Relaxed structures: amorphous SiO2/HfO2 with an oxide layer of 75% Te and 25% Nb

Each slab has the added oxide between SiO2 below and HfO2 above. Learned potentials melted, quenched and relaxed it. DFT then relaxed only its middle, for up to 12 steps.

A slab (Hf24Nb2O113Si24Te6), relaxed in r2SCAN:
169
Lattice="10.5 0 0 0 10.5 0 0 0 30" pbc="T T F"
O 9.397 2.346 5.202
O 0.727 4.237 5.235
O 8.346 4.826 5.209
Si 9.644 3.925 5.604
O 1.41 1.772 5.672
O 10.32 10.194 5.693
O 6.551 6.678 5.815
O 3.377 3.662 5.879
Si 10.37 1.303 5.988
Si 1.814 3.294 6.082
O 2.364 9.515 6.197
Si 7.235 5.285 6.325
O 4.699 8.564 6.421
O 6.019 4.172 6.47
Si 0.819 9.331 6.647
O 4.219 6.012 6.74
Si 5.361 7.169 6.807
Si 4.443 4.417 6.863
O 0.429 7.787 6.976
O 9.6 4.135 7.191
Si 3.451 9.07 7.325
O 9.992 1.498 7.569
O 1.483 3.366 7.68
O 7.773 5.666 7.835
O 0.869 9.965 8.148
O 2.749 7.837 8.163
Si 0.24 4.218 8.309
Si 1.226 7.245 8.324
O 5.928 7.349 8.335
O 4.053 10.207 8.328
O 4.112 3.984 8.388
O 0.948 5.666 8.421
Si 10.428 0.563 8.823
Si 7.171 6.54 9.038
O 6.449 0.285 9.325
O 9.069 10.363 9.367
Si 4.851 0.351 9.559
O 8.293 7.533 9.659
O 4.426 1.884 9.815
Si 3.818 3.375 9.842
O 10.307 3.72 9.785
O 0.828 7.735 9.816
O 0.682 1.297 10.015
O 6.798 5.526 10.245
Si 7.753 0.127 10.271
O 2.294 3.308 10.369
Si 0.816 2.767 10.658
O 4.477 9.96 10.846
O 4.459 4.392 10.909
O 8.049 1.512 11.063
Si 8.428 8.036 11.215
Si 0.898 8.377 11.288
O 7.486 9.367 11.287
O 1.851 9.698 11.317
O 9.854 8.636 11.653
Si 7.213 5.366 11.816
Si 3.317 10 11.959
O 7.91 3.911 12.107
O 8.075 6.728 12.138
O 0.47 2.719 12.247
Si 7.495 2.348 12.335
O 5.891 2.084 12.4
Si 4.436 4.812 12.474
O 1.433 7.411 12.465
O 3.398 1.012 12.593
O 5.921 5.352 12.765
O 3.481 6.032 12.847
O 3.638 8.778 12.974
Si 4.543 1.981 13.309
O 3.944 3.499 13.292
Si 2.815 7.408 13.308
O 8.059 1.645 13.714
Te 1.267 2.28 13.98
O 0.862 0.512 14.107
O 4.73 1.411 14.772
O 2.637 7.405 14.911
O 10.183 2.686 15.004
Te 9.072 1.07 15.228
O 6.297 6.175 15.507
O 5.895 3.582 15.704
O 8.135 8.214 15.754
O 0.138 8.307 15.75
Te 6.251 8.268 15.754
O 6.553 10.325 15.906
Te 9.544 6.638 16.006
Nb 6.082 1.631 16.219
Te 1.939 8.609 16.222
O 0.734 5.578 16.329
O 3.673 5.228 16.438
O 8.091 2.028 16.487
Te 5.508 5.08 16.838
O 5.567 7.862 17.45
O 2.15 7.47 17.606
Nb 2.037 5.112 17.695
O 5.28 1.704 17.773
O 1.916 3.339 17.77
O 9.154 6.749 17.763
O 0.841 5.695 19.189
O 3.428 5.805 19.19
O 0.176 0.787 19.425
O 7.228 3.369 19.423
O 7.279 8.69 19.416
O 3.481 0.713 19.467
O 7.157 6.164 19.486
O 0.226 8.408 19.491
O 7.275 0.885 19.591
O 3.822 3.232 19.588
O 0.108 3.253 19.571
O 3.726 8.457 19.561
Hf 8.88 7.498 19.712
Hf 5.575 7.578 19.683
Hf 1.976 2.142 19.763
Hf 5.548 2.208 19.871
Hf 8.944 2.18 19.929
Hf 2.005 7.446 19.859
Hf 0.253 4.674 21.003
Hf 3.739 4.729 20.98
Hf 7.213 4.815 20.953
Hf 0.223 10.007 20.976
Hf 3.685 9.998 21.014
Hf 7.253 10.025 21.039
O 1.988 3.653 21.181
O 5.52 8.975 21.162
O 8.972 8.955 21.201
O 5.536 3.736 21.279
O 8.915 3.708 21.289
O 5.334 6.232 21.295
O 9.118 6.184 21.255
O 1.949 8.949 21.252
O 1.885 0.936 21.443
O 5.403 0.923 21.428
O 1.98 6.15 21.439
O 9.017 0.923 21.47
O 0.209 2.59 23.058
O 3.715 2.587 23.056
O 7.215 2.588 23.057
O 0.207 7.842 23.07
O 3.714 7.838 23.068
O 7.215 7.84 23.069
O 0.216 0.062 23.256
O 3.716 0.06 23.253
O 7.217 0.06 23.256
O 0.217 5.315 23.264
O 3.717 5.313 23.259
O 7.218 5.313 23.261
Hf 1.966 1.176 23.539
Hf 5.468 1.175 23.539
Hf 8.966 1.178 23.542
Hf 1.966 6.428 23.553
Hf 5.468 6.427 23.553
Hf 8.966 6.431 23.556
Hf 0.217 3.839 24.645
Hf 3.717 3.838 24.642
Hf 7.218 3.837 24.644
Hf 3.716 9.093 24.648
Hf 0.215 9.095 24.652
Hf 7.216 9.093 24.651
O 1.965 2.545 25.01
O 5.466 2.544 25.011
O 8.965 2.545 25.017
O 1.964 7.799 25.023
O 5.465 7.798 25.025
O 8.963 7.799 25.031
O 1.97 4.985 25.076
O 5.467 4.984 25.075
O 8.968 4.986 25.077
O 1.967 10.24 25.07
O 5.465 10.24 25.071
O 8.966 10.242 25.073

A slab (Hf24Nb2O113Si24Te6), relaxed in r2SCAN:
169
Lattice="10.5 0 0 0 10.5 0 0 0 30" pbc="T T F"
O 9.19 0.723 5.185
O 6.332 1.3 5.165
O 3.861 0.31 5.328
O 1.359 10.039 5.411
O 3.289 8.157 5.591
O 3.444 5.372 5.744
Si 7.74 1.018 5.939
Si 4.929 1.329 6.018
Si 2.856 9.693 5.974
Si 10.483 0.13 6.056
O 4.402 2.863 6.098
Si 3.821 6.833 6.371
O 5.456 6.79 6.388
O 1.947 3.514 6.744
Si 3.469 4.04 6.694
O 7.414 4.981 6.657
O 7.447 10.14 6.721
O 8.003 7.577 6.754
O 0.426 1.409 6.926
O 7.867 2.301 6.925
O 9.841 3.925 6.892
O 9.927 9.384 6.93
Si 6.879 6.454 7.082
Si 0.567 2.962 7.318
Si 8.284 3.799 7.353
Si 8.409 9.022 7.359
O 5.157 0.792 7.552
O 3.045 9.826 7.604
O 3.082 6.84 7.849
O 3.98 4.497 8.199
O 5.314 8.679 8.372
Si 4.472 10.071 8.377
O 6.716 6.516 8.702
O 0.556 2.949 8.936
O 8.104 3.951 8.945
O 8.279 9.181 8.951
Si 3.357 5.724 9.15
O 1.739 5.391 9.372
Si 5.66 7.518 9.437
O 3.983 10.266 9.893
Si 0.915 4.155 9.957
O 4.318 6.879 9.963
Si 8.1 8.566 10.422
O 6.09 3.7 10.465
Si 7.653 3.942 10.497
O 10.096 4.905 10.496
O 4.031 2.221 10.59
O 9.175 7.382 10.57
O 3.653 4.81 10.671
O 6.54 8.14 10.673
Si 3.638 0.77 11.077
Si 4.618 3.646 11.073
O 1.423 3.415 11.311
O 8.374 2.73 11.36
O 7.873 5.284 11.438
Si 9.327 5.998 11.353
O 2.085 0.828 11.604
O 8.384 9.563 11.665
O 4.542 0.219 12.309
Si 1.444 2.157 12.288
O 4.759 3.548 12.706
O 10.442 1.803 12.809
Si 8.85 2.177 12.776
O 10.11 6.317 12.778
O 2.123 7.839 13.004
Te 4.502 8.907 12.995
Te 1.495 6.133 13.21
Si 7.902 9.81 13.18
O 8.029 0.903 13.32
O 6.332 9.298 13.517
O 2.362 2.636 13.552
O 8.633 3.243 14.038
Si 3.791 3.339 13.954
O 8.502 8.934 14.386
O 3.775 9.739 14.521
O 3.565 4.74 14.736
O 5.032 7.378 14.67
O 4.471 2.247 14.987
O 1.432 6.441 15.117
O 0.359 4.081 15.213
Hf 6.88 8.034 15.291
Te 2.041 9.315 15.413
Te 9.508 2.698 15.64
O 7.633 6.367 15.915
Hf 3.829 6.302 15.992
O 7.829 1.441 16.126
O 2.374 0.437 16.474
O 0.26 8.967 16.513
O 2.947 8.206 16.631
Te 3.59 1.929 16.674
Nb 0.726 5.252 16.671
O 8.845 3.954 16.903
O 6.374 8.93 16.944
O 5.251 5.735 17.143
O 5.034 0.852 17.159
O 2.45 5.429 17.316
O 9.989 6.49 17.392
Hf 7.158 5.34 17.501
Nb 6.832 1.543 17.628
O 6.371 3.288 17.666
O 0.707 3.734 17.933
Te 10.119 8.373 18.128
O 8.38 1.875 18.827
O 7.16 7.111 18.8
O 3.62 2.355 18.936
Hf 5.936 8.773 18.857
O 0.844 9.938 18.896
O 1.122 7.507 19.019
O 4.199 7.617 19.086
O 6.945 10.488 19.206
Hf 9.554 3.445 19.257
O 8.221 4.924 19.328
Hf 2.661 8.978 19.513
Hf 2.123 3.586 19.56
O 4.359 10.084 19.608
O 0.678 1.989 19.672
Si 0.64 0.473 20.231
O 0.356 4.623 20.325
O 2.757 5.346 20.312
Hf 7.936 1.1 20.723
Hf 4.112 1.324 20.654
O 5.899 5.229 20.744
Hf 7.571 6.348 20.651
Hf 4.389 6.417 20.73
O 9.688 0.03 20.798
O 2.157 0.068 20.794
Hf 0.852 6.435 20.767
O 5.985 1.939 21.04
O 9.493 7.227 21.006
O 9.055 2.727 21.122
O 6.067 7.855 21.074
O 2.707 2.709 21.242
O 2.522 7.807 21.174
O 0.741 1.306 22.817
O 4.238 1.306 22.819
O 7.74 1.306 22.818
O 0.742 6.556 22.821
O 4.239 6.555 22.822
O 7.737 6.557 22.822
O 0.739 3.827 23.01
O 4.239 3.828 23.014
O 7.74 3.828 23.013
O 0.739 9.077 23.012
O 4.242 9.08 23.011
O 7.738 9.078 23.015
Hf 2.488 2.71 23.303
Hf 5.989 2.711 23.303
Hf 9.489 2.71 23.302
Hf 2.49 7.96 23.305
Hf 5.988 7.959 23.308
Hf 9.489 7.96 23.307
Hf 0.74 0.045 24.399
Hf 4.241 0.045 24.4
Hf 7.74 0.043 24.401
Hf 0.74 5.293 24.4
Hf 4.239 5.294 24.403
Hf 7.739 5.294 24.401
O 2.488 1.334 24.775
O 5.99 1.328 24.77
O 9.489 1.33 24.771
O 2.487 4.142 24.829
O 5.99 4.139 24.832
O 9.49 4.14 24.83
O 2.489 6.584 24.778
O 5.986 6.579 24.778
O 9.489 6.581 24.775
O 2.491 9.394 24.828
O 5.989 9.388 24.837
O 9.49 9.39 24.833

A slab (Hf24Nb2O113Si24Te6), relaxed in r2SCAN:
169
Lattice="10.5 0 0 0 10.5 0 0 0 30" pbc="T T F"
O 3.067 4.83 5.245
O 4.667 7.1 5.313
O 5.625 4.54 5.365
O 2.52 8.545 5.44
O 5.421 1.825 5.625
O 1.335 2.779 5.654
O 0.708 10.421 5.697
Si 4.436 5.567 5.759
O 0.04 7.7 5.774
O 4.965 9.688 5.757
O 9.241 5.176 5.885
Si 4.02 8.399 6.049
O 3.071 0.876 6.146
O 7.597 3.036 6.124
Si 5.995 3.208 6.229
Si 1.106 8.886 6.157
Si 1.522 1.25 6.26
Si 2.011 4.146 6.287
Si 4.64 0.647 6.391
Si 10.241 6.297 6.553
O 1.077 5.396 6.741
Si 8.636 4.002 6.854
O 4.352 5.691 7.38
O 9.753 3.099 7.595
O 2.792 3.655 7.64
O 3.855 8.33 7.679
O 1.115 1.322 7.805
O 5.402 3.393 7.754
O 1.316 8.785 7.784
O 5.012 0.699 7.975
O 7.817 4.798 8.011
O 9.558 6.74 7.972
Si 4.153 4.334 8.239
Si 10.461 2.067 8.613
Si 2.661 8.774 8.701
Si 8.626 5.834 8.94
O 2.931 10.28 9.217
O 9.437 1.048 9.317
Si 4.342 0.532 9.423
O 4.437 4.69 9.726
O 0.759 2.92 9.81
O 7.41 6.513 9.795
O 9.506 4.984 9.987
O 2.44 7.962 10.11
O 4.037 1.932 10.18
O 5.227 10.136 10.455
Si 8.935 1.116 10.863
O 8.391 2.659 11.062
O 7.924 10.364 11.068
Si 1.341 3.52 11.218
O 2.456 4.763 11.206
Si 9.026 4.14 11.301
Si 4.146 4.866 11.274
Si 6.936 6.307 11.351
O 5.317 6.008 11.629
Si 2.312 8.362 11.708
Si 3.772 2.185 11.787
O 10.118 0.942 11.94
O 2.17 2.348 11.994
O 7.859 5.073 11.971
O 7.441 7.696 11.995
O 10.489 3.994 12.058
O 1.039 9.296 12.052
Si 4.917 10.024 12.058
O 4.534 3.571 12.161
O 3.722 8.951 12.243
Si 7.703 9.268 12.282
O 4.406 0.961 12.592
O 2.08 6.994 12.575
O 6.257 9.705 12.898
Si 10.495 10.21 12.951
O 9.081 9.352 13.132
Te 0.51 6.524 13.618
O 0.535 0.209 14.338
O 1.537 5.211 14.577
O 3.008 1.117 14.93
O 0.633 7.804 14.867
O 3.924 4.237 15.411
Te 3.085 5.861 15.62
Te 1.32 1.544 15.675
Te 4.666 0.348 15.909
O 6.668 8.005 15.893
O 5.149 2.154 16.389
O 1.018 0.301 17.044
O 9.027 9.659 17.02
O 9.121 1.83 17.096
Te 7.783 3.158 17.061
O 3.462 10.286 17.151
O 2.442 2.461 17.277
O 2.601 5.331 17.327
Nb 4.197 3.527 17.411
Te 0.035 8.449 17.42
Nb 7.286 8.69 17.354
O 6.089 10.316 17.383
O 8.96 4.508 17.516
O 5.645 4.673 17.57
O 9.028 7.29 17.722
Hf 2.479 0.902 18.723
O 7.2 2.382 18.74
Hf 9.335 0.757 18.82
O 4.346 2.012 18.845
O 6.716 7.603 18.825
O 0.704 7.051 18.977
O 0.102 9.511 19.045
O 0.592 1.6 19.206
Hf 9.404 5.674 19.213
O 3.903 7.029 19.248
O 3.882 4.416 19.286
O 0.58 4.486 19.331
O 7.641 10.049 19.355
Hf 5.77 0.508 19.509
O 3.965 10.066 19.545
O 7.497 5.015 19.577
Hf 2.251 5.767 19.618
Hf 5.633 5.892 19.586
O 9.077 1.987 20.484
O 2.431 1.928 20.631
O 9.118 7.18 20.578
Hf 0.521 3.006 20.721
Hf 7.524 3.318 20.745
Hf 4.057 3.046 20.821
Hf 0.457 8.396 20.821
Hf 3.888 8.438 20.782
Hf 7.517 8.471 20.783
O 5.857 1.956 20.925
O 2.164 7.127 21.08
O 5.754 7.219 21.076
O 2.272 4.414 21.247
O 9.326 4.403 21.201
O 5.65 4.496 21.199
O 2.096 9.616 21.209
O 5.794 9.737 21.186
O 9.28 9.603 21.315
O 0.487 3.276 22.886
O 3.984 3.274 22.888
O 7.484 3.275 22.886
O 0.486 8.526 22.885
O 3.984 8.524 22.886
O 7.486 8.525 22.883
O 0.487 0.553 23.079
O 3.986 0.552 23.08
O 7.485 0.552 23.079
O 0.487 5.802 23.08
O 3.986 5.801 23.083
O 7.487 5.801 23.079
Hf 2.235 4.688 23.372
Hf 5.736 4.688 23.371
Hf 9.236 4.689 23.37
Hf 2.236 9.939 23.37
Hf 5.735 9.939 23.369
Hf 9.236 9.94 23.368
Hf 0.487 2.024 24.469
Hf 3.986 2.024 24.47
Hf 7.486 2.024 24.47
Hf 0.486 7.276 24.47
Hf 3.987 7.274 24.47
Hf 7.487 7.274 24.467
O 2.233 3.319 24.846
O 5.735 3.32 24.845
O 9.236 3.318 24.843
O 2.234 8.569 24.843
O 5.737 8.57 24.842
O 9.234 8.569 24.84
O 2.237 0.877 24.894
O 5.736 0.878 24.894
O 9.235 0.877 24.893
O 2.236 6.128 24.895
O 5.737 6.129 24.893
O 9.236 6.128 24.894

A slab (Hf24Nb2O113Si24Te6), relaxed in r2SCAN:
169
Lattice="10.5 0 0 0 10.5 0 0 0 30" pbc="T T F"
O 4.816 9.271 5.257
O 5.303 1.534 5.383
O 2.946 6.941 5.48
O 7.318 10.379 5.468
O 1.127 8.597 5.571
O 5.71 4.229 5.684
Si 5.718 0.02 5.831
O 1.994 0.681 5.9
O 0.053 6.23 6.047
O 5.503 6.865 5.965
Si 4.252 7.87 5.973
O 3.381 3.003 6.231
O 7.854 5.862 6.183
Si 1.434 7.113 6.166
O 9.991 10.393 6.174
O 0.699 2.908 6.341
Si 5.011 2.874 6.265
Si 1.025 9.971 6.399
Si 8.499 0.38 6.48
O 8.59 2.023 6.458
Si 6.28 5.552 6.471
Si 2.096 2.129 6.657
Si 9.253 5.872 7.015
Si 9.8 2.844 7.188
O 3.852 8.416 7.44
O 5.594 0.103 7.454
O 9.397 4.352 7.554
O 5.571 2.79 7.81
O 1.685 7.072 7.785
O 1.512 9.627 7.93
O 8.112 10.235 7.923
O 6.005 5.307 8.072
O 2.183 1.842 8.261
O 9.069 6.907 8.279
Si 2.499 8.381 8.321
O 10.091 1.973 8.524
Si 6.66 10.375 8.636
Si 5.738 3.947 8.949
Si 0.997 1.87 9.427
O 6.395 8.926 9.484
O 6.272 0.973 9.704
O 4.401 4.412 9.71
Si 9.337 7.601 9.751
O 9.376 9.234 9.804
O 6.937 3.462 9.941
O 2.627 8.444 9.906
O 0.547 0.651 10.432
O 1.488 3.099 10.42
O 8.001 7.066 10.514
O 0.265 7.181 10.477
Si 7.045 1.988 10.662
Si 6.574 7.839 10.707
Si 9.561 0.039 10.791
O 8.542 1.361 10.755
O 2.656 6.094 10.791
Si 4.182 5.52 10.873
O 5.321 6.709 10.856
Si 1.802 7.478 10.929
O 6.14 2.125 11.998
O 3.981 4.479 12.14
Te 2.262 3.521 12.197
O 6.766 8.539 12.168
O 9.252 9.932 12.244
O 1.984 8.139 12.411
O 3.063 1.925 12.46
O 4.338 10.136 12.643
Te 5.072 1.166 13.327
Te 3.599 8.164 13.531
Nb 8.02 9.095 13.538
O 9.117 7.539 13.61
O 6.79 0.269 13.716
O 3.212 6.351 14.107
O 0.647 5.819 14.246
Te 8.341 1.522 14.731
Si 9.734 6.492 14.689
O 8.654 5.289 14.845
O 9.161 10.349 14.776
Si 2.075 5.644 15.033
O 2.859 8.92 15.05
O 2.511 4.074 15.078
O 6.945 8.555 15.101
O 9.408 2.87 15.752
O 6.886 3.645 15.898
Si 8.449 4.184 16.012
O 9.927 7.276 16.059
O 7.419 1.15 16.341
O 4.686 1.582 16.256
O 2.011 6.39 16.462
O 4.844 7.752 16.638
Te 2.545 2.813 16.726
Te 6.75 7.785 16.85
Hf 2.917 8.104 17.018
Nb 6.035 2.366 17.104
O 0.954 9.076 17.196
O 8.574 8.959 17.27
O 1.252 3.948 17.449
O 8.662 4.856 17.44
Si 10.055 8.226 17.386
O 4.065 3.721 17.517
O 6.436 8.901 18.427
O 2.446 1.579 18.593
O 10.218 6.981 18.555
O 6.528 1.181 18.655
O 6.313 3.709 18.685
O 3.022 6.617 18.747
O 2.926 9.239 18.715
O 9.732 1.22 18.769
Hf 1.126 5.331 18.895
O 6.295 6.2 19.024
Hf 8.108 10.254 18.957
O 9.979 9.33 19.084
Hf 1.246 10.362 19.058
Hf 4.521 5.017 19.237
Hf 8.017 4.959 19.309
O 10.108 4.222 19.651
O 2.54 4.23 19.802
Hf 6.292 2.269 20.386
Hf 3.011 2.356 20.42
Hf 9.723 2.355 20.371
Hf 6.304 7.776 20.38
Hf 3.029 7.909 20.419
Hf 9.98 7.851 20.491
O 8.03 8.88 20.476
O 7.951 3.485 20.628
O 4.737 3.592 20.605
O 4.724 8.846 20.671
O 1.279 9.042 20.669
O 8.088 1.002 20.808
O 1.115 1.325 20.788
O 1.06 6.423 20.782
O 8.3 6.364 20.774
O 4.587 1.135 20.852
O 4.54 6.309 20.871
O 6.368 2.247 22.508
O 9.873 2.246 22.512
O 2.872 2.25 22.506
O 2.874 7.5 22.514
O 6.37 7.497 22.517
O 9.87 7.496 22.517
O 2.867 4.973 22.709
O 6.368 4.972 22.708
O 9.873 4.969 22.707
O 2.868 10.225 22.712
O 6.371 10.219 22.707
O 9.87 10.22 22.703
Hf 1.119 0.837 22.993
Hf 4.621 0.834 22.994
Hf 8.119 0.835 22.993
Hf 1.12 6.085 23.001
Hf 4.619 6.087 23.002
Hf 8.122 6.086 22.999
Hf 2.869 3.497 24.093
Hf 6.368 3.499 24.091
Hf 9.87 3.5 24.094
Hf 6.371 8.748 24.098
Hf 2.869 8.75 24.098
Hf 9.87 8.752 24.096
O 1.127 2.204 24.466
O 4.621 2.204 24.466
O 8.113 2.207 24.464
O 1.118 4.644 24.526
O 4.616 4.644 24.522
O 8.121 4.646 24.519
O 1.126 7.457 24.47
O 4.62 7.454 24.476
O 8.122 7.456 24.472
O 1.115 9.897 24.52
O 4.621 9.894 24.52
O 8.121 9.898 24.52

A slab (Hf24Nb2O113Si24Te6), relaxed in r2SCAN:
169
Lattice="10.5 0 0 0 10.5 0 0 0 30" pbc="T T F"
O 3.835 1.949 5.284
O 5.42 7.312 5.283
O 7.179 9.641 5.445
O 4.566 9.791 5.367
O 4.214 4.76 5.531
O 2.009 0.063 5.718
O 2.869 7.014 5.822
O 0.617 8.298 5.775
Si 5.799 8.831 5.849
O 9.753 10.49 5.776
Si 3.579 0.453 5.927
O 0.619 5.64 5.91
Si 4.319 6.324 6.027
O 7.817 1.751 6.134
Si 3.627 3.347 6.13
Si 8.202 0.136 6.256
O 2.006 3.444 6.308
Si 0.658 9.84 6.272
O 9.778 3.491 6.418
Si 1.352 7.005 6.371
Si 0.667 4.243 6.74
Si 8.435 2.931 7.118
O 5.976 8.555 7.442
O 3.978 0.544 7.505
O 4.425 3.103 7.526
O 7.401 4.099 7.641
O 4.625 6.351 7.629
O 0.725 9.852 7.881
O 8.092 10.269 7.851
O 1.272 7.04 8.004
O 0.771 4.534 8.339
Si 4.677 1.736 8.364
O 8.822 2.155 8.485
Si 5.634 7.336 8.455
O 6.238 1.427 8.688
Si 7.788 0.97 8.899
O 6.863 6.361 8.905
Si 7.028 4.763 9.12
Si 0.939 5.926 9.144
O 2.849 9.36 9.42
Si 1.278 9.729 9.371
O 3.753 1.796 9.676
O 5.707 4.07 9.809
O 9.995 6.289 9.778
O 5.123 8.108 9.763
O 0.888 0.564 10.202
O 0.595 8.536 10.16
O 2.04 5.853 10.324
O 8.484 8.449 10.346
O 7.856 0.469 10.44
O 8.097 4.636 10.354
Si 3.939 8.899 10.521
Si 9.855 7.649 10.623
Si 3.866 1.34 11.214
Si 7.987 9.628 11.343
O 4.36 10.283 11.286
Si 5.241 3.953 11.381
O 4.164 5.132 11.616
Si 2.942 6.21 11.632
O 3.416 7.772 11.555
Si 1.019 0.894 11.786
O 4.854 2.449 11.841
Si 7.882 4.9 11.949
O 2.486 1.537 12.003
O 10.406 2.003 12.148
O 6.665 9.086 12.116
O 10.099 7.406 12.194
O 6.502 4.184 12.377
O 7.628 6.474 12.353
O 9.072 9.946 12.519
O 9.111 4.264 12.741
O 1.064 10.051 12.711
O 2.252 6.179 13.083
Si 10.175 3.161 13.241
O 1.114 3.919 13.407
Te 6.628 7.663 13.484
Te 10.287 8.858 13.55
O 8.067 8.324 14.457
O 9.689 2.522 14.634
O 3.66 4.286 14.551
Te 1.901 5.072 14.691
O 6.07 5.961 14.925
O 9.854 10.126 15.202
O 2.276 9.771 15.323
Te 5.321 4.431 15.579
Te 4.279 9.872 15.649
O 1.3 3.631 16.034
O 6.364 9.959 15.984
Nb 8.158 9.835 16.317
Nb 10.231 2.708 16.47
Te 0.982 9.783 16.71
O 4.056 0.814 16.798
O 4.087 8.355 16.765
O 1 1.109 16.907
O 9.176 4.173 16.888
O 8.793 1.09 16.953
O 8.835 8.285 16.997
O 4.487 5.138 17.083
O 2.255 9.752 18.463
O 10.299 2.73 18.596
O 5.013 2.809 18.614
O 7.626 9.905 18.595
O 2.5 2.851 18.706
O 7.791 6.249 18.723
O 2.73 6.305 18.747
O 10.331 6.335 18.659
Hf 3.686 8.177 18.778
O 10.156 9.811 18.776
Hf 3.86 1.155 18.873
O 7.801 2.83 18.867
Hf 3.728 4.441 18.897
Hf 9.087 4.577 18.919
O 4.801 9.865 18.909
Hf 9.092 7.955 19.004
Hf 8.984 1.073 19.078
O 5.301 7.733 19.904
Hf 1.165 2.783 20.224
Hf 6.372 2.861 20.205
O 5.288 4.736 20.16
Hf 1.222 6.302 20.19
Hf 6.358 9.831 20.178
Hf 6.584 6.281 20.294
Hf 1.113 9.821 20.256
O 5.29 1.137 20.436
O 0.067 4.534 20.372
O 10.498 1.093 20.515
O 0.058 8.027 20.49
O 2.555 1.001 20.58
O 2.583 8.175 20.609
O 7.757 0.979 20.698
O 2.574 4.541 20.679
O 7.831 4.566 20.713
O 7.786 8.103 20.655
O 1.413 2.806 22.344
O 6.659 2.822 22.342
O 1.417 6.309 22.345
O 6.662 6.312 22.343
O 1.41 9.815 22.338
O 6.661 9.809 22.335
O 3.938 2.816 22.542
O 9.187 2.815 22.537
O 3.94 6.313 22.538
O 9.192 6.31 22.532
O 3.938 9.814 22.53
O 9.184 9.811 22.542
Hf 2.822 1.063 22.824
Hf 8.075 1.064 22.824
Hf 2.825 4.564 22.83
Hf 8.071 4.564 22.827
Hf 2.825 8.064 22.822
Hf 8.074 8.059 22.824
Hf 0.159 2.811 23.926
Hf 5.408 2.815 23.928
Hf 0.158 6.309 23.925
Hf 5.41 6.314 23.928
Hf 0.161 9.81 23.923
Hf 5.408 9.813 23.919
O 1.452 1.059 24.298
O 4.261 1.062 24.349
O 6.701 1.065 24.291
O 1.451 4.559 24.3
O 6.702 4.566 24.302
O 1.452 8.066 24.292
O 4.261 8.067 24.349
O 6.702 8.064 24.295
O 9.512 1.064 24.351
O 4.261 4.567 24.359
O 9.51 4.564 24.354
O 9.512 8.056 24.351
